Relaxed point defects in Y6MgSi2S14 (P3)

Each is one defect in a periodic cell, named by the atoms that it adds and removes. Nearby atoms may have rearranged, and its site needn't be the most stable one. Unless it was free, the lattice is the bulk crystal's, which may come from another functional.

One interstitial Si atom (Mg3S42Si7Y18, charge +4), loosely relaxed in r2SCAN:
70
Lattice="9.8813 0 -5.6635 -4.9407 8.5575 -5.6635 4.9407 8.5575 5.6635" pbc="T T T"
Mg 4.94 8.556 -10.052
S 3.426 7.395 -8.132
S 6.708 7.815 -8.132
S 4.696 10.454 -8.129
S 6.77 3.593 -7.057
S -0.274 9.453 -7.057
S 8.323 12.619 -7.058
Si 4.943 8.556 -6.853
Y 9.393 3.1 -5.933
Y -2.01 7.43 -5.927
Y 7.436 15.137 -5.931
Y 4.454 11.726 -5.553
Y 2.434 6.551 -5.548
S 5.253 6.609 -5.526
Y 7.934 7.39 -5.548
S 3.095 9.264 -5.52
S 6.471 9.795 -5.525
S 1.433 4.486 -4.154
S 8.028 4.869 -4.174
S 10.222 7.553 -4.153
S 0.206 7.728 -4.172
S 6.593 13.07 -4.173
S 3.171 13.629 -4.154
S 4.926 2.97 -4.068
S 9.782 11.334 -4.068
S 0.109 11.358 -4.069
Mg 4.942 8.556 -3.767
Si 9.86 5.606 -3.361
Si -0.072 5.773 -3.359
Si 5.038 14.288 -3.36
Y 6.882 1.222 -2.975
Y -2.382 10.54 -2.98
Y 10.32 13.902 -2.981
Y 2.427 1.99 -2.891
Y 11.883 9.663 -2.893
Y 0.507 14.014 -2.894
Y 5.482 5.491 -2.672
S 3.219 7.129 -2.725
S 7.041 7.773 -2.726
Y 2.014 9.62 -2.672
Y 7.326 10.558 -2.668
S 4.569 10.763 -2.722
S 6.817 3.498 -1.305
S 3.437 4.047 -1.304
S -0.033 5.749 -1.266
S 9.858 5.652 -1.266
S -0.379 9.457 -1.307
S 9.596 9.509 -1.303
S 1.786 12.11 -1.304
S 8.382 12.712 -1.304
S 4.996 14.265 -1.265
Si 4.966 2.805 -0.495
Si -0.055 11.406 -0.494
Si 9.908 11.455 -0.494
Y 2.547 6.525 0.003
Y 7.897 7.502 0.005
Y 4.373 11.641 0.003
S 1.714 1.317 0.144
S 5.319 6.395 0.122
S 2.88 9.309 0.123
S 12.817 9.383 0.145
S 6.622 9.962 0.123
S 0.284 14.964 0.147
S 1.452 4.342 1.436
S 10.338 7.64 1.441
Mg 4.94 8.557 1.433
S 3.038 13.685 1.437
S 3.285 7.162 2.822
S 6.978 7.815 2.822
S 4.562 10.69 2.825

One interstitial Si atom (Mg3S42Si7Y18, charge +3, atomic moments summing to 0.6 μB), loosely relaxed in r2SCAN:
70
Lattice="9.8813 0 -5.6635 -4.9407 8.5575 -5.6635 4.9407 8.5575 5.6635" pbc="T T T"
Mg 4.939 8.555 -10.039
S 3.385 7.362 -8.176
S 6.759 7.801 -8.179
S 4.686 10.506 -8.175
S 6.773 3.577 -7.046
S -0.289 9.457 -7.047
S 8.335 12.631 -7.046
Si 4.947 8.552 -6.936
Y 9.405 3.104 -5.903
Y -2.014 7.414 -5.903
Y 7.426 15.148 -5.902
Y 2.459 6.58 -5.542
Y 7.894 7.398 -5.541
Y 4.468 11.686 -5.547
S 5.249 6.505 -5.436
S 3.003 9.316 -5.435
S 6.566 9.847 -5.435
S 1.446 4.486 -4.16
S 8.048 4.877 -4.174
S 10.216 7.565 -4.158
S 0.2 7.706 -4.172
S 6.576 13.085 -4.174
S 3.165 13.616 -4.161
S 4.928 2.926 -4.077
S 0.07 11.382 -4.079
S 9.821 11.358 -4.078
Mg 4.942 8.556 -3.839
Si 9.874 5.617 -3.359
Si -0.071 5.755 -3.358
Si 5.022 14.296 -3.359
Y 6.886 1.206 -2.952
Y -2.397 10.546 -2.956
Y 10.332 13.915 -2.957
Y 2.428 1.98 -2.892
Y 11.892 9.669 -2.892
Y 0.5 14.019 -2.894
Y 5.461 5.481 -2.733
S 3.216 7.149 -2.706
S 7.024 7.762 -2.705
Y 2.016 9.644 -2.736
Y 7.343 10.545 -2.729
S 4.585 10.752 -2.703
S 6.807 3.513 -1.319
S 3.427 4.052 -1.324
S 9.869 5.648 -1.265
S -0.042 5.742 -1.265
S -0.36 9.458 -1.32
S 9.597 9.497 -1.324
S 1.797 12.117 -1.324
S 8.374 12.696 -1.318
S 4.995 14.275 -1.265
Si 4.96 2.82 -0.507
Si -0.038 11.404 -0.506
Si 9.896 11.442 -0.505
Y 2.542 6.551 -0.013
Y 7.876 7.484 -0.011
Y 4.4 11.634 -0.014
S 5.299 6.393 0.141
S 2.89 9.327 0.141
S 6.631 9.944 0.142
S 1.714 1.315 0.152
S 12.819 9.384 0.152
S 0.283 14.964 0.154
S 1.48 4.369 1.432
S 10.301 7.651 1.434
Mg 4.94 8.556 1.447
S 3.046 13.647 1.434
S 6.967 7.805 2.849
S 3.283 7.177 2.851
S 4.577 10.684 2.854

S in place of one Y atom (Mg3S43Si6Y17, charge +1), relaxed in r2SCAN:
69
Lattice="9.8813 0 -5.6635 -4.9407 8.5575 -5.6635 4.9407 8.5575 5.6635" pbc="T T T"
Mg 4.938 8.467 -9.458
Y 5.446 5.445 -8.419
S 7.037 7.793 -8.423
Y 7.286 10.607 -8.372
S 3.201 7.158 -8.349
Y 2.035 9.699 -8.326
S 4.585 10.665 -8.316
S 6.721 3.479 -7.01
S 8.399 12.683 -6.989
S -0.405 9.517 -6.934
S 9.522 2.097 -5.979
Y -2.073 7.305 -5.705
Y 7.883 7.39 -5.686
Y 4.425 11.643 -5.69
Y 7.498 15.073 -5.744
Y 2.533 6.564 -5.643
S 5.267 6.413 -5.512
S 2.88 9.346 -5.51
S 6.634 9.917 -5.521
S 0.282 7.622 -4.263
S 1.448 4.42 -4.193
S 8.032 5.002 -4.221
S 10.197 7.622 -4.19
Mg 4.932 8.556 -4.171
S 6.461 13.042 -4.219
S 3.124 13.638 -4.222
S 4.967 2.835 -4.065
S -0.075 11.417 -4.057
S 9.858 11.444 -4.08
Si 9.869 5.624 -3.409
Si 4.968 14.333 -3.421
Si -0.015 5.723 -3.325
Y 2.523 2.008 -2.889
Y 5.509 5.503 -2.888
Y 1.985 9.659 -2.912
Y 11.742 9.656 -2.914
Y 7.356 10.534 -2.92
Y 0.455 14.054 -2.898
S 3.263 7.216 -2.768
S 4.568 10.72 -2.817
S 6.932 7.854 -2.737
S 3.405 4.134 -1.372
S 1.833 12.152 -1.388
S 6.744 3.583 -1.297
S 9.863 5.7 -1.29
S 0.018 5.792 -1.266
S -0.284 9.502 -1.334
S 9.497 9.464 -1.333
S 8.293 12.621 -1.318
S 4.955 14.328 -1.319
Si 4.893 2.918 -0.479
Si 0.033 11.427 -0.505
Si 9.844 11.403 -0.503
Y 4.463 11.713 -0.257
Y 7.82 7.472 -0.07
Y 2.47 6.59 -0.048
S 1.555 1.371 0.151
S 5.236 6.442 0.186
S 12.858 9.361 0.237
S 2.989 9.46 0.287
S 6.548 9.932 0.287
S 0.302 15.012 0.282
S 10.253 7.724 1.404
S 1.62 4.502 1.525
S 3.121 13.473 1.49
Mg 4.936 8.52 1.568
S 3.278 7.285 3.003
S 6.968 7.801 2.965
S 4.612 10.665 3.296

S in place of one Y atom (Mg3S43Si6Y17, charge +3, atomic moments summing to 1.3 μB), loosely relaxed in r2SCAN:
69
Lattice="9.8813 0 -5.6635 -4.9407 8.5575 -5.6635 4.9407 8.5575 5.6635" pbc="T T T"
Mg 4.931 8.497 -9.495
S 7.04 7.815 -8.479
Y 5.451 5.442 -8.429
S 3.225 7.163 -8.369
Y 7.314 10.586 -8.354
S 4.593 10.748 -8.371
Y 2.011 9.69 -8.321
S 6.727 3.513 -6.954
S 8.414 12.666 -6.96
S -0.428 9.504 -6.925
S 9.483 2.103 -6.017
Y 7.905 7.459 -5.833
Y 2.525 6.543 -5.673
Y -2.049 7.306 -5.7
Y 4.428 11.63 -5.697
S 2.896 9.336 -5.553
Y 7.516 15.041 -5.63
S 5.289 6.396 -5.525
S 6.654 9.903 -5.533
S 1.465 4.394 -4.19
S 0.298 7.597 -4.242
S 10.204 7.745 -4.221
Mg 4.947 8.521 -4.239
S 6.453 13.002 -4.195
S 3.132 13.591 -4.204
S 4.95 2.821 -4.051
S 8.039 5.24 -4.117
S -0.102 11.41 -4.054
S 9.866 11.453 -4.07
Si 4.969 14.305 -3.394
Si -0.007 5.687 -3.327
Si 9.928 5.84 -3.312
Y 1.989 9.688 -2.968
Y 2.506 1.979 -2.906
Y 5.325 5.436 -2.857
Y 11.741 9.727 -2.894
Y 7.389 10.523 -2.916
Y 0.496 14.006 -2.885
S 3.254 7.228 -2.798
S 4.618 10.631 -2.814
S 6.957 7.664 -2.741
S -0.251 9.49 -1.351
S 1.861 12.124 -1.389
S 6.709 3.587 -1.301
S 3.333 4.106 -1.333
S 9.5 9.461 -1.319
S 8.29 12.614 -1.33
S 4.956 14.312 -1.299
S 0.012 5.736 -1.246
S 9.891 5.762 -1.226
Si 4.863 2.907 -0.477
Si 0.062 11.41 -0.496
Si 9.834 11.408 -0.491
Y 4.484 11.703 -0.255
Y 2.465 6.694 -0.183
Y 7.82 7.441 0
S 1.526 1.443 0.125
S 5.199 6.408 0.186
S 12.842 9.358 0.214
S 6.552 9.894 0.241
S 0.32 15.027 0.25
S 2.999 9.461 0.3
S 10.244 7.708 1.449
Mg 4.928 8.486 1.525
S 3.119 13.46 1.499
S 1.703 4.697 1.635
S 6.935 7.776 2.947
S 3.213 7.188 3.019
S 4.568 10.599 3.254

S in place of one Y atom (Mg3S43Si6Y17, charge -1), relaxed in r2SCAN:
69
Lattice="9.8813 0 -5.6635 -4.9407 8.5575 -5.6635 4.9407 8.5575 5.6635" pbc="T T T"
Mg 4.944 8.57 -10.042
Y 5.463 5.503 -8.484
S 4.552 10.708 -8.462
S 3.293 7.231 -8.439
S 6.919 7.851 -8.406
S -0.283 9.442 -7.077
S 8.369 12.618 -7.032
S 6.759 3.559 -6.939
Y 7.856 7.514 -5.77
Y 2.555 6.603 -5.725
Y -2.01 7.456 -5.728
Y 7.509 15.063 -5.693
Y 4.405 11.606 -5.589
S 5.308 6.4 -5.473
S 2.964 9.327 -5.461
S 6.597 9.926 -5.503
S 8.496 3.08 -4.462
S 1.514 4.505 -4.169
S 0.338 7.668 -4.246
S 10.215 7.664 -4.183
S 6.454 12.989 -4.17
S 3.102 13.561 -4.196
S 4.811 2.872 -4.08
Mg 4.959 8.53 -4.124
S 0.072 11.382 -4.089
S 9.886 11.404 -4.058
S 8.086 5.066 -3.942
Si 0.007 5.764 -3.319
Si 10.096 5.75 -3.309
Si 4.938 14.243 -3.349
Y 6.874 1.114 -3.075
Y -2.419 10.525 -3.001
Y 2.262 2 -2.751
Y 5.387 5.459 -2.785
S 3.282 7.153 -2.753
S 7.018 7.726 -2.794
Y 2.052 9.605 -2.793
Y 11.962 9.645 -2.756
Y 7.335 10.528 -2.808
Y 0.506 14.048 -2.848
S 4.59 10.673 -2.739
S 6.779 3.491 -1.37
S 8.329 12.679 -1.367
S 3.431 4.054 -1.303
S -0.325 9.488 -1.348
S 9.539 9.503 -1.342
S 1.835 12.096 -1.338
S 4.946 14.23 -1.261
S 9.946 5.699 -1.228
S -0.004 5.861 -1.245
Si 4.956 2.786 -0.522
Si 0.004 11.413 -0.485
Si 9.853 11.451 -0.513
Y 2.526 6.568 -0.035
Y 7.842 7.493 -0.027
S 12.752 9.138 0.013
S 1.776 1.301 0.142
S 5.296 6.399 0.137
S 2.876 9.29 0.099
S 6.623 9.915 0.114
Y 4.405 11.582 0.051
S 0.37 14.915 0.151
S 10.183 7.593 1.447
S 1.592 4.473 1.48
Mg 4.918 8.555 1.462
S 3.117 13.614 1.501
S 4.53 10.665 2.736
S 3.299 7.157 2.872
S 6.962 7.792 2.867

S in place of one Y atom (Mg3S43Si6Y17, charge -3), loosely relaxed in r2SCAN:
69
Lattice="9.8813 0 -5.6635 -4.9407 8.5575 -5.6635 4.9407 8.5575 5.6635" pbc="T T T"
Mg 5.31 8.631 -9.289
S 4.433 10.742 -8.512
S 3.28 7.222 -8.341
S 6.979 7.35 -8.044
S 6.715 3.561 -7.002
S -0.297 9.526 -7.002
S 8.385 12.72 -7.016
Y 4.53 11.6 -5.852
Y 2.526 6.65 -5.669
Y -2.008 7.542 -5.74
Y 7.581 15.16 -5.686
Y 9.213 3.123 -5.637
Y 7.804 7.496 -5.609
S 2.954 9.373 -5.422
S 5.168 6.405 -5.285
S 6.573 9.872 -5.334
S -2.44 9.763 -4.378
S 1.528 4.487 -4.195
S 7.994 5.099 -4.161
S 0.311 7.633 -4.195
S 10.186 7.687 -4.162
S 6.503 13.015 -4.227
S 3.169 13.505 -4.234
S 4.916 2.875 -4.065
S 9.837 11.373 -4.077
S 0.295 11.531 -4.063
Mg 4.901 8.575 -4
Si -0.024 5.712 -3.361
Si 9.887 5.725 -3.384
Si 4.977 14.233 -3.394
Y 6.944 1.096 -2.932
Y 2.418 2.036 -2.87
Y 10.306 13.961 -2.877
Y 11.894 9.643 -2.793
Y 1.982 9.718 -2.778
Y 7.308 10.512 -2.795
Y 0.503 14 -2.843
Y 5.391 5.53 -2.735
S 3.203 7.228 -2.628
S 6.94 7.786 -2.61
S 4.58 10.719 -2.628
S 6.8 3.549 -1.417
S 3.452 4.088 -1.267
S 0.015 5.672 -1.267
S 9.896 5.731 -1.283
S -0.313 9.459 -1.333
S 9.52 9.488 -1.326
S 1.806 12.125 -1.264
S 8.316 12.651 -1.314
S 4.967 14.266 -1.298
Si -0.089 11.389 -0.534
Si 9.834 11.415 -0.487
S 1.352 1.435 -0.409
Si 5.025 2.887 -0.449
Y 2.485 6.6 0.01
Y 7.836 7.43 0.016
Y 4.426 11.599 -0.009
S 12.693 9.342 0.104
S 5.252 6.42 0.207
S 2.927 9.342 0.246
S 6.627 9.909 0.201
S 0.388 15.178 0.307
S 1.456 4.485 1.432
S 10.226 7.612 1.438
S 3.128 13.556 1.403
Mg 4.942 8.562 1.568
S 7.028 7.758 2.831
S 3.292 7.192 2.947
S 4.549 10.716 2.897

S in place of one Y atom (Mg3S43Si6Y17, charge -5), loosely relaxed in r2SCAN:
69
Lattice="9.8813 0 -5.6635 -4.9407 8.5575 -5.6635 4.9407 8.5575 5.6635" pbc="T T T"
Mg 5.347 9.006 -9.209
S 3.392 7.322 -8.414
S 7.098 7.417 -8.445
S 6.608 10.502 -7.859
S 6.733 3.596 -7.034
S -0.316 9.493 -6.977
S 8.507 12.731 -6.992
Y 4.925 11.407 -6.302
Y 7.87 7.579 -5.905
Y 9.27 3.049 -5.739
Y 2.593 6.694 -5.743
Y -2.081 7.58 -5.66
Y 7.594 15.111 -5.741
S 5.25 6.478 -5.373
S 3.09 9.391 -5.447
S 6.766 9.767 -4.962
S 7.988 5.245 -4.356
S 0.352 7.657 -4.272
S 1.583 4.494 -4.229
S 10.152 7.739 -4.207
S 6.537 12.974 -4.248
S 3.17 13.42 -4.241
S 4.856 2.902 -4.089
S 0.079 11.415 -4.058
S 9.927 11.38 -4.075
Mg 4.967 8.552 -3.918
Si 9.851 5.767 -3.466
Si 0.029 5.722 -3.442
Si 4.975 14.14 -3.423
S 8.844 2.432 -3.246
Y 6.769 1.05 -3.079
Y 10.353 14 -3.025
Y 2.051 9.755 -2.875
Y 5.434 5.484 -2.796
Y 11.887 9.605 -2.789
Y 0.548 13.96 -2.798
Y 2.336 1.95 -2.681
S 3.232 7.215 -2.664
Y 7.305 10.439 -2.563
S 4.625 10.663 -2.498
S 6.922 7.681 -2.419
S 6.738 3.526 -1.403
S 0.036 5.697 -1.351
S 9.888 5.703 -1.358
S 8.369 12.709 -1.361
S 3.427 4.097 -1.306
S -0.15 9.433 -1.323
S 9.539 9.501 -1.286
S 1.89 12.069 -1.3
S 5.005 14.262 -1.327
Si 4.979 2.883 -0.451
Si 0.006 11.376 -0.523
Si 9.863 11.455 -0.509
S 12.645 9.249 -0.077
S 1.563 1.365 -0.02
Y 2.489 6.601 0.004
Y 4.48 11.545 0.037
Y 7.81 7.323 0.077
S 0.405 15.044 0.139
S 5.232 6.36 0.271
S 2.981 9.305 0.274
S 6.682 9.865 0.322
S 1.423 4.519 1.367
S 10.218 7.527 1.396
S 3.183 13.519 1.353
Mg 4.945 8.507 1.605
S 3.266 7.128 2.901
S 7.017 7.737 2.909
S 4.548 10.716 2.875

S in place of one Y atom (Mg3S43Si6Y17, charge +2, atomic moments summing to 0.7 μB), loosely relaxed in r2SCAN:
69
Lattice="9.8813 0 -5.6635 -4.9407 8.5575 -5.6635 4.9407 8.5575 5.6635" pbc="T T T"
Mg 4.935 8.471 -9.467
Y 5.446 5.436 -8.429
S 3.211 7.154 -8.353
S 7.041 7.789 -8.438
Y 2.024 9.689 -8.321
Y 7.293 10.568 -8.344
S 4.592 10.681 -8.331
S 6.724 3.491 -6.991
S 8.397 12.675 -6.985
S -0.416 9.516 -6.929
S 9.493 2.091 -5.996
Y 2.535 6.546 -5.658
Y -2.063 7.311 -5.702
Y 7.896 7.408 -5.732
Y 4.425 11.632 -5.689
Y 7.505 15.055 -5.687
S 5.291 6.398 -5.511
S 2.891 9.333 -5.53
S 6.643 9.906 -5.527
S 0.293 7.61 -4.255
S 1.458 4.408 -4.195
S 8.099 5.04 -4.219
S 10.197 7.705 -4.202
Mg 4.944 8.543 -4.193
S 6.453 13.023 -4.208
S 3.125 13.624 -4.217
S 4.968 2.836 -4.056
S -0.097 11.419 -4.054
S 9.853 11.447 -4.081
Si 4.967 14.324 -3.41
Si -0.006 5.707 -3.329
Si 9.869 5.761 -3.35
Y 2.519 2 -2.902
Y 5.441 5.486 -2.87
Y 1.986 9.677 -2.94
Y 11.74 9.697 -2.908
Y 7.367 10.518 -2.914
Y 0.481 14.036 -2.893
S 3.257 7.219 -2.785
S 4.582 10.692 -2.819
S 6.94 7.793 -2.738
S 3.375 4.129 -1.357
S 1.841 12.139 -1.387
S 6.732 3.583 -1.296
S 9.87 5.74 -1.251
S 0.028 5.757 -1.259
S -0.268 9.492 -1.341
S 9.504 9.465 -1.323
S 8.293 12.614 -1.325
S 4.952 14.322 -1.311
Si 4.878 2.918 -0.477
Si 0.039 11.418 -0.506
Si 9.841 11.407 -0.495
Y 4.474 11.714 -0.259
Y 2.472 6.665 -0.129
Y 7.817 7.47 -0.045
S 1.538 1.417 0.147
S 5.221 6.429 0.182
S 12.847 9.352 0.227
S 2.996 9.464 0.287
S 6.542 9.919 0.269
S 0.311 15.021 0.263
S 10.25 7.722 1.427
Mg 4.93 8.501 1.549
S 3.124 13.468 1.491
S 1.637 4.616 1.589
S 3.227 7.219 2.989
S 6.955 7.794 2.961
S 4.59 10.622 3.276

S in place of one Y atom (Mg3S43Si6Y17, charge -2, atomic moments summing to 0.7 μB), relaxed in r2SCAN:
69
Lattice="9.8813 0 -5.6635 -4.9407 8.5575 -5.6635 4.9407 8.5575 5.6635" pbc="T T T"
Mg 4.957 8.592 -9.573
Y 1.996 9.653 -8.544
S 4.447 10.733 -8.511
S 3.22 7.163 -8.365
S 6.887 7.579 -8.315
S 6.723 3.562 -6.999
S -0.31 9.518 -6.965
S 8.346 12.669 -7.047
Y 4.539 11.601 -5.863
Y 7.815 7.516 -5.782
Y 2.541 6.619 -5.689
Y 7.52 15.112 -5.723
Y 9.22 3.138 -5.585
Y -1.997 7.55 -5.566
S 5.218 6.426 -5.39
S 2.952 9.37 -5.443
S 6.601 9.865 -5.365
S 1.55 4.453 -4.191
S 7.979 5.14 -4.207
S 0.367 7.598 -4.181
S 10.142 7.724 -4.201
S 6.476 13.005 -4.23
S 3.145 13.503 -4.223
S 4.918 2.867 -4.062
S -2.155 9.964 -4.134
S 9.841 11.38 -4.095
S 0.256 11.52 -4.083
Mg 4.929 8.571 -4.043
Si 0.008 5.671 -3.363
Si 9.858 5.771 -3.401
Si 4.955 14.233 -3.383
Y 10.306 13.975 -2.899
Y 2.423 1.978 -2.834
Y 5.404 5.525 -2.795
Y 2.025 9.707 -2.801
Y 11.904 9.667 -2.806
Y 7.343 10.487 -2.828
Y 0.486 14.036 -2.771
S 3.248 7.223 -2.647
S 6.924 7.782 -2.603
S 4.607 10.701 -2.637
S 6.8 3.574 -1.418
S -0.28 9.446 -1.373
S 3.43 4.083 -1.281
S -0.009 5.69 -1.274
S 9.859 5.742 -1.297
S 9.546 9.477 -1.317
S 1.806 12.102 -1.289
S 8.319 12.635 -1.33
S 4.951 14.271 -1.283
Si -0.091 11.384 -0.555
Si 5.021 2.906 -0.484
Si 9.839 11.409 -0.487
S 1.476 1.376 -0.037
Y 2.485 6.626 0.016
Y 7.808 7.418 0.023
Y 4.464 11.61 -0.042
S 12.765 9.314 0.165
S 6.628 9.89 0.249
S 0.351 15.061 0.221
S 5.231 6.422 0.255
S 2.964 9.368 0.27
S 1.439 4.524 1.434
S 10.198 7.614 1.446
S 3.14 13.523 1.434
Mg 4.946 8.56 1.625
S 3.236 7.196 2.946
S 7.006 7.77 2.945
S 4.612 10.692 3.04

S in place of one Y atom (Mg3S43Si6Y17, charge -4, atomic moments summing to 0.6 μB), loosely relaxed in r2SCAN:
69
Lattice="9.8813 0 -5.6635 -4.9407 8.5575 -5.6635 4.9407 8.5575 5.6635" pbc="T T T"
Mg 5.204 8.752 -9.518
S 3.362 7.284 -8.399
S 7.086 7.503 -8.408
S 6.058 10.514 -7.847
S 6.75 3.573 -7.018
S -0.285 9.49 -6.99
S 8.444 12.682 -7.012
Y 4.697 11.525 -5.933
Y 7.889 7.506 -5.848
Y 9.301 3.062 -5.746
Y 2.586 6.671 -5.728
Y -2.048 7.572 -5.661
Y 7.579 15.102 -5.747
S 5.26 6.459 -5.394
S 3.054 9.375 -5.427
S 6.782 9.804 -5.103
S 8.014 5.182 -4.31
S 0.357 7.655 -4.253
S 1.577 4.488 -4.221
S 10.177 7.721 -4.205
S 6.531 12.993 -4.219
S 3.18 13.466 -4.237
S 4.873 2.889 -4.076
S 0.108 11.418 -4.065
S 9.917 11.39 -4.071
Mg 4.991 8.551 -3.974
Si 0.029 5.72 -3.428
Si 9.88 5.751 -3.448
Si 4.984 14.195 -3.399
S 9.063 2.412 -3.194
Y 6.855 1.09 -3.058
Y 10.385 14.013 -2.945
Y 5.451 5.489 -2.803
Y 11.914 9.611 -2.795
Y 2.043 9.725 -2.836
Y 0.517 13.951 -2.826
Y 2.355 1.941 -2.693
S 3.258 7.209 -2.681
Y 7.361 10.46 -2.661
S 4.64 10.684 -2.586
S 6.951 7.718 -2.499
S 6.777 3.528 -1.403
S 3.452 4.091 -1.31
S 0.047 5.693 -1.336
S 9.897 5.716 -1.338
S -0.214 9.443 -1.337
S 9.563 9.493 -1.293
S 1.867 12.083 -1.297
S 8.373 12.69 -1.348
S 4.989 14.267 -1.306
Si 5 2.872 -0.46
Si -0.02 11.375 -0.523
Si 9.872 11.443 -0.493
S 1.607 1.367 0.008
Y 2.515 6.597 -0.009
Y 7.835 7.379 0.041
S 12.721 9.245 -0.03
Y 4.48 11.566 0.009
S 5.262 6.374 0.236
S 2.983 9.313 0.234
S 0.385 15.061 0.193
S 6.681 9.881 0.288
S 1.467 4.519 1.379
S 10.229 7.568 1.411
S 3.174 13.531 1.375
Mg 4.961 8.518 1.577
S 3.286 7.139 2.894
S 7.01 7.728 2.911
S 4.563 10.711 2.865

S in place of one Mg atom (Mg2S43Si6Y18, charge +2), loosely relaxed in r2SCAN:
69
Lattice="9.8813 0 -5.6635 -4.9407 8.5575 -5.6635 4.9407 8.5575 5.6635" pbc="T T T"
S 4.958 8.548 -9.779
S 3.255 7.154 -8.384
S 6.994 7.803 -8.399
S 4.576 10.72 -8.377
Y 5.469 5.479 -8.343
Y 2.016 9.635 -8.348
Y 7.338 10.567 -8.343
S 6.824 3.442 -6.975
S -0.431 9.482 -6.977
S 8.429 12.75 -6.971
Y 9.409 3.15 -5.731
Y -1.972 7.386 -5.731
Y 4.419 11.614 -5.651
Y 7.383 15.138 -5.724
Y 2.556 6.583 -5.645
Y 7.843 7.484 -5.64
S 5.293 6.396 -5.489
S 2.893 9.336 -5.487
S 6.634 9.941 -5.487
S 8.07 0.737 -5.289
S -3.4 9.753 -5.284
S 10.148 15.181 -5.283
S 1.503 4.457 -4.222
S 8.061 5.003 -4.197
S 0.305 7.636 -4.196
S 10.215 7.63 -4.221
S 6.462 13.037 -4.197
S 3.11 13.587 -4.221
S 4.996 2.808 -4.051
Mg 4.941 8.56 -4.13
S -0.068 11.382 -4.053
S 9.891 11.479 -4.05
Si -0.014 5.697 -3.377
Si 9.899 5.697 -3.377
Si 4.941 14.282 -3.376
Y 2.438 1.96 -2.995
Y 11.908 9.687 -2.99
Y 0.479 14.022 -2.998
Y 5.433 5.478 -2.833
S 3.263 7.178 -2.777
S 6.98 7.791 -2.778
Y 2.027 9.674 -2.833
Y 7.362 10.526 -2.832
S 4.587 10.704 -2.77
S 6.714 3.541 -1.301
S 3.327 4.042 -1.343
S -0.02 5.733 -1.281
S 9.87 5.678 -1.28
S 9.654 9.417 -1.344
S -0.293 9.529 -1.302
S 1.836 12.211 -1.344
S 8.397 12.601 -1.298
S 4.973 14.265 -1.281
Si 4.867 2.855 -0.48
Si 9.914 11.343 -0.476
Si 0.039 11.47 -0.476
Y 2.521 6.593 -0.077
Y 7.853 7.448 -0.076
Y 4.445 11.635 -0.076
S 5.254 6.425 0.107
S 2.938 9.353 0.11
S 6.625 9.891 0.109
S 1.547 4.457 1.46
S 10.19 7.67 1.465
Mg 4.941 8.557 1.522
S 3.088 13.55 1.463
S 3.272 7.218 2.933
S 6.937 7.777 2.934
S 4.619 10.677 2.935

S in place of one Mg atom (Mg2S43Si6Y18, charge -2), relaxed in r2SCAN:
69
Lattice="9.8813 0 -5.6635 -4.9407 8.5575 -5.6635 4.9407 8.5575 5.6635" pbc="T T T"
Y 5.312 5.744 -8.462
Y 2.114 9.708 -8.535
Y 7.285 10.46 -8.546
S 7.066 7.765 -8.272
S 4.611 10.775 -8.346
S 3.042 7.222 -8.228
S 6.714 3.676 -7.031
S -0.246 9.489 -7.022
S 8.333 12.593 -7.02
Y 2.494 6.643 -5.675
Y 7.857 7.475 -5.697
Y 4.467 11.649 -5.734
Y 7.33 15.32 -5.663
Y 9.416 2.978 -5.61
Y -2.109 7.536 -5.636
S 5.24 6.472 -5.44
S 2.96 9.398 -5.412
S 6.623 9.922 -5.416
S 9.894 15.812 -5.073
S 1.569 4.488 -4.175
S 8.059 5.033 -4.213
S 0.321 7.658 -4.182
S 10.192 7.688 -4.164
S 6.442 13.09 -4.206
S 3.099 13.565 -4.213
S 4.919 2.91 -4.057
Mg 4.953 8.592 -4.062
S 0.003 11.377 -4.078
S 9.856 11.427 -4.064
Si 9.876 5.744 -3.358
Si 0.062 5.719 -3.314
Si 4.904 14.287 -3.335
Y 2.025 9.617 -2.853
Y 0.513 13.955 -2.933
Y 5.448 5.51 -2.836
Y 11.903 9.726 -2.753
Y 7.343 10.563 -2.818
Y 2.41 2 -2.747
S 3.272 7.211 -2.671
S 6.968 7.807 -2.682
S 4.61 10.714 -2.66
S 1.845 11.927 -1.403
S 6.788 3.588 -1.334
S 3.479 4.144 -1.331
S 9.828 5.769 -1.261
S -0.322 9.436 -1.339
S 9.517 9.547 -1.321
S 8.323 12.7 -1.332
S 0.082 5.713 -1.22
S 4.862 14.27 -1.241
Si 4.964 2.858 -0.503
Si -0.032 11.366 -0.496
Si 9.869 11.492 -0.489
S 0.952 14.214 -0.3
Y 2.529 6.645 0.016
Y 7.785 7.513 0.006
Y 4.449 11.635 0.017
S 1.819 1.515 0.121
S 5.244 6.472 0.196
S 12.596 9.484 0.151
S 2.935 9.361 0.29
S 6.617 9.953 0.252
S 1.534 4.523 1.502
S 10.107 7.681 1.497
Mg 4.934 8.586 1.645
S 3.188 13.578 1.562
S 6.96 7.83 2.926
S 3.28 7.207 3.026
S 4.594 10.728 3.001
